Relaxed structures from a DFT study of Os on Rh's site at the 1/2⟨110⟩ 60° dislocation in Rh (Fm-3m)

They can include metastable forms and reference structures, such as a clean host or a free molecule. Learned potentials proposed many of the starting structures, and made any amorphous part.

The defect in the dipole's cell (OsRh629), relaxed in PBEsol with the first 423 atoms held:
630
Lattice="40.6923 0 -0.6684 1.2043 26.2167 0.6924 0 0 8.0214" pbc="T T T"
Rh 39.639 9.877 -0.299
Rh 22.783 5.244 -0.15
Rh 38.204 7.618 -0.202
Rh 35.098 9.699 -0.171
Rh 36.579 11.949 -0.233
Rh 33.828 0.95 -0.06
Rh 35.337 3.162 -0.056
Rh 27.461 5.187 -0.125
Rh 32.133 5.243 -0.098
Rh 36.815 5.379 -0.078
Rh 24.398 7.395 -0.107
Rh 29.011 7.377 -0.102
Rh 19.806 7.525 -0.113
Rh 33.62 7.463 -0.122
Rh 25.966 9.565 -0.075
Rh 30.534 9.587 -0.102
Rh 21.406 9.667 -0.066
Rh 32.038 11.811 -0.119
Rh 38.6 1.124 0.007
Rh 40.088 3.338 0.003
Rh 2.021 7.829 0.24
Rh 0.868 5.543 0.703
Rh 36.815 22.917 0.705
Rh 38.303 25.131 0.701
Rh 2.701 1.299 0.774
Rh 40.088 20.876 0.786
Rh 41.566 23.092 0.764
Rh 7.524 1.367 0.937
Rh 4.237 3.482 0.891
Rh 40.325 14.306 0.942
Rh 38.699 18.637 0.91
Rh 12.33 1.321 1.006
Rh 9.119 3.534 1.036
Rh 40.47 7.722 1.049
Rh 38.845 12.043 1.031
Rh 37.264 16.377 1.008
Rh 13.991 3.427 1.091
Rh 5.761 5.64 1.101
Rh 37.373 9.78 1.11
Rh 35.793 14.118 1.095
Rh 25.124 5.201 1.198
Rh 29.797 5.202 1.227
Rh 20.435 5.313 1.179
Rh 34.471 5.305 1.249
Rh 15.682 5.508 1.171
Rh 10.679 5.668 1.161
Rh 22.096 7.448 1.227
Rh 26.704 7.371 1.234
Rh 31.317 7.41 1.23
Rh 35.918 7.533 1.186
Rh 17.535 7.624 1.223
Rh 13.092 7.872 1.235
Rh 32.817 9.634 1.207
Rh 34.31 11.87 1.167
Rh 36.211 1.033 1.312
Rh 32.972 3.09 1.255
Rh 37.709 3.246 1.306
Rh 39.172 5.462 1.281
Rh 8.712 7.89 1.279
Rh 23.683 9.601 1.267
Rh 28.251 9.561 1.252
Rh 19.139 9.757 1.275
Rh 14.644 9.988 1.295
Rh 10.167 10.113 1.344
Rh 16.198 12.118 1.341
Rh 4.257 7.856 1.431
Rh 5.706 10.07 1.444
Rh 7.198 12.293 1.428
Rh 11.697 12.292 1.371
Rh 13.247 14.443 1.402
Rh 8.709 14.504 1.432
Rh 14.805 16.59 1.442
Rh 2.382 25.305 1.436
Rh 2.685 12.212 1.54
Rh 4.172 14.444 1.496
Rh 1.112 16.556 1.548
Rh 5.676 16.668 1.478
Rh 10.244 16.691 1.451
Rh 2.59 18.792 1.498
Rh 7.199 18.879 1.478
Rh 11.812 18.861 1.483
Rh 4.077 21.012 1.474
Rh 13.427 21.012 1.526
Rh 8.749 21.069 1.501
Rh 5.6 23.218 1.488
Rh 7.151 25.407 1.544
Rh 1.209 9.975 1.613
Rh 15.054 23.141 1.586
Rh 10.326 23.24 1.551
Rh 11.919 25.398 1.622
Rh 35.906 25.035 1.999
Rh 0.304 1.219 2.051
Rh 1.797 3.434 2.077
Rh 37.731 20.793 2.1
Rh 39.194 23.009 2.075
Rh 40.692 25.222 2.07
Rh 5.11 1.342 2.204
Rh 40.986 18.722 2.196
Rh 9.931 1.367 2.315
Rh 6.673 3.512 2.323
Rh 3.327 5.594 2.303
Rh 41.111 12.137 2.288
Rh 39.531 16.474 2.272
Rh 36.434 18.532 2.334
Rh 14.732 1.227 2.363
Rh 16.392 3.313 2.441
Rh 11.568 3.517 2.406
Rh 39.639 9.877 2.374
Rh 36.579 11.949 2.441
Rh 38.059 14.212 2.351
Rh 22.783 5.244 2.524
Rh 27.461 5.187 2.549
Rh 18.073 5.403 2.511
Rh 13.223 5.612 2.504
Rh 8.193 5.663 2.482
Rh 38.204 7.618 2.472
Rh 35.098 9.699 2.502
Rh 33.828 0.95 2.613
Rh 35.337 3.162 2.617
Rh 32.133 5.243 2.576
Rh 36.815 5.379 2.596
Rh 24.398 7.395 2.567
Rh 29.011 7.377 2.572
Rh 19.806 7.525 2.561
Rh 33.62 7.463 2.552
Rh 15.296 7.746 2.563
Rh 10.905 7.923 2.589
Rh 25.966 9.565 2.599
Rh 30.534 9.587 2.572
Rh 21.406 9.667 2.608
Rh 16.886 9.868 2.619
Rh 32.038 11.811 2.554
Rh 38.6 1.124 2.681
Rh 40.088 3.338 2.677
Rh 6.492 7.859 2.666
Rh 7.936 10.096 2.723
Rh 12.404 10.082 2.652
Rh 18.446 12.002 2.666
Rh 13.949 12.223 2.691
Rh 9.446 12.31 2.731
Rh 15.511 14.36 2.73
Rh 4.946 12.263 2.812
Rh 6.442 14.485 2.795
Rh 10.978 14.492 2.751
Rh 3.393 16.621 2.843
Rh 7.96 16.694 2.798
Rh 12.528 16.655 2.783
Rh 4.893 18.845 2.82
Rh 14.114 18.809 2.823
Rh 9.506 18.885 2.816
Rh 1.739 20.95 2.801
Rh 6.413 21.054 2.822
Rh 3.238 23.165 2.794
Rh 4.764 25.371 2.82
Rh 2.021 7.829 2.913
Rh 3.464 10.04 2.855
Rh 1.901 14.385 2.884
Rh 11.086 21.055 2.852
Rh 7.963 23.243 2.859
Rh 12.687 23.206 2.908
Rh 9.538 25.418 2.928
Rh 14.3 25.339 2.979
Rh 2.701 1.299 3.447
Rh 0.868 5.543 3.376
Rh 36.815 22.917 3.379
Rh 41.566 23.092 3.438
Rh 38.303 25.131 3.375
Rh 40.088 20.876 3.459
Rh 7.524 1.367 3.611
Rh 4.237 3.482 3.565
Rh 40.325 14.306 3.616
Rh 38.699 18.637 3.584
Rh 12.33 1.321 3.679
Rh 9.119 3.534 3.71
Rh 40.47 7.722 3.722
Rh 38.845 12.043 3.705
Rh 37.264 16.377 3.682
Rh 13.991 3.427 3.765
Rh 15.682 5.508 3.845
Rh 5.761 5.64 3.775
Rh 10.679 5.668 3.835
Rh 37.373 9.78 3.784
Rh 34.31 11.87 3.84
Rh 35.793 14.118 3.769
Rh 32.972 3.09 3.929
Rh 25.124 5.201 3.871
Rh 29.797 5.202 3.901
Rh 20.435 5.313 3.852
Rh 34.471 5.305 3.923
Rh 22.096 7.448 3.901
Rh 26.704 7.371 3.908
Rh 31.317 7.41 3.904
Rh 35.918 7.533 3.86
Rh 17.535 7.624 3.897
Rh 13.092 7.872 3.909
Rh 23.683 9.601 3.941
Rh 28.251 9.561 3.926
Rh 32.817 9.634 3.881
Rh 19.139 9.757 3.949
Rh 36.211 1.033 3.985
Rh 37.709 3.246 3.98
Rh 39.172 5.462 3.955
Rh 8.712 7.89 3.953
Rh 14.644 9.988 3.969
Rh 10.167 10.113 4.018
Rh 16.198 12.118 4.015
Rh 11.697 12.292 4.044
Rh 4.257 7.856 4.105
Rh 5.706 10.07 4.117
Rh 7.198 12.293 4.102
Rh 13.247 14.443 4.076
Rh 8.709 14.504 4.106
Rh 14.805 16.59 4.116
Rh 10.244 16.691 4.125
Rh 4.077 21.012 4.148
Rh 2.382 25.305 4.11
Rh 2.685 12.212 4.213
Rh 4.172 14.444 4.17
Rh 1.112 16.556 4.222
Rh 5.676 16.668 4.152
Rh 2.59 18.792 4.172
Rh 7.199 18.879 4.152
Rh 11.812 18.861 4.156
Rh 13.427 21.012 4.2
Rh 8.749 21.069 4.175
Rh 5.6 23.218 4.161
Rh 10.326 23.24 4.225
Rh 7.151 25.407 4.217
Rh 1.209 9.975 4.286
Rh 15.054 23.141 4.26
Rh 11.919 25.398 4.295
Rh 0.304 1.219 4.725
Rh 39.194 23.009 4.749
Rh 35.906 25.035 4.672
Rh 40.692 25.222 4.744
Rh 1.797 3.434 4.751
Rh 37.731 20.793 4.774
Rh 5.11 1.342 4.877
Rh 39.531 16.474 4.946
Rh 40.986 18.722 4.87
Rh 14.732 1.227 5.036
Rh 9.931 1.367 4.989
Rh 6.672 3.512 4.996
Rh 3.327 5.594 4.977
Rh 39.639 9.877 5.048
Rh 41.111 12.137 4.962
Rh 38.059 14.212 5.025
Rh 36.434 18.532 5.008
Rh 16.392 3.313 5.115
Rh 11.568 3.517 5.079
Rh 38.204 7.618 5.146
Rh 36.579 11.949 5.114
Rh 22.783 5.244 5.198
Rh 27.461 5.187 5.223
Rh 32.133 5.243 5.25
Rh 18.073 5.403 5.184
Rh 13.223 5.612 5.177
Rh 8.193 5.663 5.156
Rh 24.398 7.395 5.241
Rh 29.011 7.377 5.246
Rh 19.806 7.525 5.234
Rh 33.62 7.463 5.226
Rh 15.296 7.746 5.237
Rh 30.534 9.587 5.246
Rh 35.098 9.699 5.176
Rh 32.038 11.811 5.228
Rh 33.828 0.95 5.287
Rh 35.337 3.162 5.291
Rh 40.088 3.338 5.35
Rh 36.815 5.379 5.27
Rh 6.492 7.859 5.34
Rh 10.905 7.923 5.263
Rh 25.966 9.565 5.272
Rh 21.406 9.667 5.282
Rh 16.886 9.868 5.293
Rh 12.404 10.082 5.325
Rh 18.446 12.002 5.34
Rh 38.6 1.124 5.354
Rh 7.936 10.096 5.397
Rh 13.949 12.223 5.365
Rh 9.446 12.31 5.404
Rh 15.511 14.36 5.403
Rh 10.978 14.492 5.425
Rh 3.464 10.04 5.529
Rh 4.946 12.263 5.486
Rh 6.442 14.485 5.469
Rh 3.393 16.621 5.517
Rh 7.96 16.694 5.472
Rh 12.528 16.655 5.456
Rh 4.893 18.845 5.494
Rh 14.114 18.809 5.497
Rh 9.506 18.885 5.49
Rh 1.739 20.95 5.475
Rh 6.413 21.054 5.496
Rh 11.086 21.055 5.526
Rh 3.238 23.165 5.468
Rh 7.963 23.243 5.533
Rh 4.764 25.371 5.494
Rh 2.021 7.829 5.587
Rh 1.901 14.385 5.557
Rh 12.687 23.206 5.582
Rh 9.538 25.418 5.602
Rh 14.3 25.339 5.653
Rh 0.868 5.543 6.05
Rh 38.303 25.131 6.049
Rh 2.701 1.299 6.121
Rh 40.088 20.876 6.133
Rh 36.815 22.917 6.052
Rh 41.566 23.092 6.112
Rh 4.237 3.482 6.239
Rh 7.524 1.367 6.284
Rh 40.325 14.306 6.29
Rh 38.699 18.637 6.258
Rh 12.33 1.321 6.353
Rh 13.991 3.427 6.438
Rh 9.119 3.534 6.383
Rh 5.761 5.64 6.449
Rh 40.47 7.722 6.396
Rh 38.845 12.043 6.378
Rh 35.793 14.118 6.442
Rh 37.264 16.377 6.356
Rh 25.124 5.201 6.545
Rh 20.435 5.313 6.526
Rh 15.682 5.508 6.518
Rh 10.679 5.668 6.509
Rh 35.918 7.533 6.533
Rh 37.373 9.78 6.457
Rh 34.31 11.87 6.514
Rh 32.972 3.09 6.603
Rh 29.797 5.202 6.575
Rh 34.471 5.305 6.596
Rh 39.172 5.462 6.629
Rh 22.096 7.448 6.574
Rh 26.704 7.371 6.581
Rh 31.317 7.41 6.577
Rh 17.535 7.624 6.571
Rh 8.712 7.89 6.627
Rh 13.092 7.872 6.583
Rh 23.683 9.601 6.614
Rh 28.251 9.561 6.599
Rh 32.817 9.634 6.554
Rh 19.139 9.757 6.622
Rh 14.644 9.988 6.643
Rh 36.211 1.033 6.659
Rh 37.709 3.246 6.654
Rh 10.167 10.113 6.691
Rh 16.198 12.118 6.689
Rh 11.697 12.292 6.718
Rh 4.257 7.856 6.778
Rh 5.706 10.071 6.791
Rh 7.198 12.293 6.775
Rh 4.172 14.444 6.843
Rh 13.247 14.443 6.75
Rh 8.709 14.504 6.78
Rh 14.805 16.59 6.79
Rh 5.676 16.668 6.826
Rh 10.244 16.691 6.799
Rh 2.59 18.792 6.846
Rh 7.199 18.879 6.826
Rh 11.812 18.861 6.83
Rh 4.077 21.012 6.821
Rh 8.749 21.069 6.848
Rh 5.6 23.218 6.835
Rh 2.382 25.305 6.784
Rh 2.685 12.212 6.887
Rh 1.112 16.556 6.895
Rh 13.427 21.012 6.874
Rh 15.054 23.141 6.934
Rh 10.326 23.24 6.898
Rh 7.151 25.407 6.891
Rh 1.209 9.975 6.96
Rh 11.919 25.398 6.969
Rh 35.906 25.035 7.346
Rh 0.304 1.219 7.398
Rh 1.797 3.434 7.424
Rh 37.731 20.793 7.447
Rh 39.194 23.009 7.422
Rh 40.692 25.222 7.417
Rh 40.986 18.722 7.544
Rh 5.11 1.342 7.551
Rh 41.111 12.137 7.635
Rh 39.531 16.474 7.62
Rh 14.732 1.227 7.71
Rh 9.931 1.367 7.662
Rh 6.672 3.512 7.67
Rh 3.327 5.594 7.651
Rh 38.059 14.212 7.698
Rh 36.434 18.532 7.681
Rh 16.392 3.313 7.788
Rh 11.568 3.517 7.753
Rh 8.193 5.663 7.829
Rh 18.073 5.403 7.858
Rh 13.223 5.612 7.851
Rh 15.296 7.746 7.911
Rh 10.905 7.924 7.936
Rh 6.492 7.859 8.014
Rh 16.886 9.868 7.967
Rh 12.404 10.082 7.999
Rh 18.446 12.002 8.014
Rh 13.949 12.223 8.038
Rh 7.936 10.096 8.07
Rh 9.446 12.31 8.078
Rh 15.511 14.36 8.078
Rh 6.442 14.485 8.143
Rh 10.978 14.492 8.1
Rh 7.96 16.694 8.146
Rh 12.528 16.655 8.131
Rh 1.739 20.95 8.149
Rh 3.238 23.165 8.142
Rh 3.464 10.04 8.202
Rh 4.946 12.263 8.16
Rh 1.901 14.385 8.232
Rh 3.393 16.621 8.191
Rh 4.893 18.845 8.168
Rh 14.114 18.809 8.171
Rh 9.506 18.885 8.164
Rh 6.413 21.054 8.171
Rh 11.086 21.055 8.2
Rh 7.963 23.243 8.207
Rh 4.764 25.371 8.168
Rh 12.687 23.206 8.256
Rh 14.3 25.339 8.327
Rh 9.538 25.418 8.276
Rh 19.527 1.003 -0.282
Rh 24.294 0.86 -0.246
Rh 29.068 0.856 -0.166
Rh 25.886 3.017 -0.175
Rh 21.157 3.114 -0.21
Rh 33.525 14.043 -0.164
Rh 30.61 3.037 -0.112
Rh 27.501 11.754 -0.056
Rh 29.011 13.967 -0.052
Rh 22.965 11.812 -0.027
Rh 24.512 13.966 0.005
Rh 26.037 16.152 0.03
Rh 23.091 18.363 0.141
Rh 27.48 18.389 0.102
Os 25.591 20.596 0.217
Rh 30.447 20.618 0.277
Rh 27.082 22.716 0.334
Rh 22.231 22.816 0.287
Rh 23.891 24.929 0.371
Rh 28.706 24.903 0.443
Rh 31.975 22.773 0.487
Rh 33.51 24.956 0.603
Rh 35.344 20.711 0.673
Rh 17.133 1.113 1.041
Rh 26.677 0.842 1.122
Rh 21.913 0.914 1.069
Rh 23.523 3.051 1.141
Rh 18.782 3.203 1.115
Rh 34.188 18.426 1.136
Rh 31.45 0.886 1.23
Rh 28.249 3.015 1.191
Rh 31.263 13.994 1.237
Rh 32.743 16.215 1.194
Rh 25.233 11.765 1.298
Rh 29.768 11.773 1.254
Rh 20.7 11.894 1.32
Rh 26.762 13.953 1.318
Rh 28.265 16.17 1.326
Rh 22.259 14.027 1.359
Rh 17.764 14.252 1.383
Rh 23.803 16.17 1.397
Rh 19.32 16.383 1.431
Rh 29.709 18.402 1.387
Rh 25.276 18.368 1.469
Rh 20.901 18.501 1.49
Rh 16.402 18.731 1.489
Rh 23.068 20.632 1.54
Rh 18.147 20.851 1.538
Rh 28.001 20.598 1.565
Rh 24.676 22.722 1.63
Rh 19.831 22.934 1.609
Rh 29.543 22.744 1.727
Rh 26.29 24.895 1.734
Rh 21.49 25.019 1.687
Rh 16.689 25.246 1.659
Rh 32.887 20.661 1.752
Rh 31.104 24.914 1.849
Rh 34.417 22.821 1.972
Rh 24.293 0.861 2.427
Rh 19.527 1.003 2.391
Rh 35.001 16.28 2.437
Rh 29.063 0.852 2.507
Rh 25.886 3.018 2.499
Rh 21.158 3.112 2.464
Rh 33.525 14.043 2.51
Rh 30.612 3.039 2.562
Rh 22.964 11.811 2.647
Rh 27.5 11.754 2.617
Rh 29.011 13.966 2.621
Rh 30.501 16.187 2.605
Rh 31.95 18.398 2.619
Rh 24.512 13.964 2.679
Rh 20.011 14.134 2.709
Rh 26.038 16.145 2.705
Rh 21.562 16.259 2.754
Rh 17.069 16.498 2.775
Rh 23.098 18.372 2.821
Rh 27.486 18.365 2.776
Rh 18.668 18.629 2.828
Rh 25.57 20.593 2.869
Rh 20.538 20.741 2.881
Rh 15.78 20.944 2.871
Rh 17.436 23.048 2.935
Rh 30.464 20.616 2.956
Rh 27.114 22.737 3.023
Rh 22.239 22.815 2.958
Rh 23.885 24.938 3.048
Rh 19.086 25.134 3.009
Rh 28.696 24.896 3.113
Rh 31.983 22.774 3.163
Rh 35.343 20.711 3.347
Rh 33.513 24.957 3.276
Rh 21.91 0.919 3.744
Rh 17.133 1.113 3.714
Rh 26.676 0.843 3.796
Rh 23.524 3.051 3.815
Rh 18.781 3.203 3.789
Rh 34.189 18.425 3.81
Rh 31.449 0.887 3.903
Rh 28.249 3.015 3.865
Rh 29.768 11.773 3.928
Rh 31.263 13.994 3.911
Rh 32.744 16.215 3.868
Rh 25.233 11.763 3.972
Rh 20.7 11.894 3.994
Rh 26.763 13.946 3.993
Rh 22.26 14.028 4.033
Rh 28.269 16.164 4.001
Rh 17.763 14.252 4.057
Rh 23.804 16.172 4.071
Rh 19.32 16.383 4.104
Rh 25.287 18.352 4.143
Rh 29.712 18.399 4.059
Rh 20.901 18.502 4.162
Rh 16.4 18.731 4.163
Rh 23.018 20.634 4.221
Rh 28.035 20.596 4.242
Rh 18.139 20.851 4.213
Rh 24.657 22.739 4.314
Rh 19.828 22.935 4.283
Rh 16.69 25.245 4.332
Rh 32.899 20.661 4.429
Rh 29.55 22.748 4.401
Rh 26.281 24.895 4.407
Rh 21.489 25.017 4.362
Rh 31.108 24.917 4.522
Rh 34.417 22.824 4.647
Rh 24.293 0.86 5.101
Rh 19.527 1.003 5.066
Rh 21.157 3.113 5.137
Rh 35.001 16.28 5.111
Rh 29.064 0.853 5.181
Rh 25.886 3.018 5.172
Rh 30.612 3.04 5.236
Rh 33.525 14.043 5.184
Rh 22.964 11.812 5.321
Rh 27.5 11.755 5.291
Rh 29.011 13.966 5.296
Rh 30.501 16.188 5.281
Rh 31.95 18.399 5.294
Rh 24.512 13.965 5.353
Rh 20.011 14.134 5.382
Rh 26.039 16.148 5.376
Rh 21.562 16.259 5.428
Rh 17.069 16.498 5.449
Rh 27.486 18.369 5.446
Rh 23.099 18.372 5.488
Rh 18.668 18.629 5.501
Rh 15.779 20.943 5.545
Rh 25.574 20.607 5.589
Rh 30.463 20.617 5.62
Rh 20.537 20.74 5.552
Rh 22.238 22.811 5.637
Rh 17.435 23.048 5.61
Rh 27.121 22.745 5.675
Rh 23.884 24.939 5.715
Rh 19.086 25.134 5.684
Rh 31.98 22.775 5.835
Rh 28.698 24.899 5.79
Rh 35.341 20.712 6.02
Rh 33.513 24.957 5.95
Rh 21.914 0.914 6.419
Rh 17.133 1.113 6.388
Rh 26.678 0.842 6.47
Rh 28.249 3.015 6.538
Rh 23.523 3.051 6.489
Rh 18.782 3.203 6.463
Rh 32.743 16.216 6.543
Rh 34.188 18.426 6.485
Rh 31.451 0.887 6.577
Rh 25.233 11.765 6.646
Rh 29.768 11.772 6.602
Rh 31.263 13.994 6.585
Rh 20.7 11.894 6.667
Rh 22.259 14.028 6.706
Rh 26.762 13.952 6.667
Rh 17.764 14.252 6.731
Rh 23.804 16.172 6.746
Rh 28.267 16.17 6.675
Rh 29.707 18.409 6.737
Rh 19.32 16.383 6.778
Rh 25.28 18.366 6.818
Rh 20.901 18.501 6.834
Rh 16.402 18.731 6.837
Rh 23.075 20.634 6.902
Rh 28 20.607 6.921
Rh 18.146 20.851 6.888
Rh 24.68 22.725 7.001
Rh 19.83 22.934 6.957
Rh 21.49 25.019 7.036
Rh 16.69 25.246 7.006
Rh 32.884 20.662 7.1
Rh 29.546 22.749 7.076
Rh 26.292 24.898 7.081
Rh 31.106 24.916 7.196
Rh 34.415 22.821 7.321
Rh 35.001 16.28 7.785
Rh 30.499 16.189 7.954
Rh 31.948 18.401 7.968
Rh 20.01 14.133 8.056
Rh 21.56 16.257 8.102
Rh 17.069 16.498 8.123
Rh 18.67 18.629 8.175
Rh 20.557 20.739 8.226
Rh 15.778 20.943 8.219
Rh 17.435 23.048 8.283
Rh 19.086 25.134 8.357
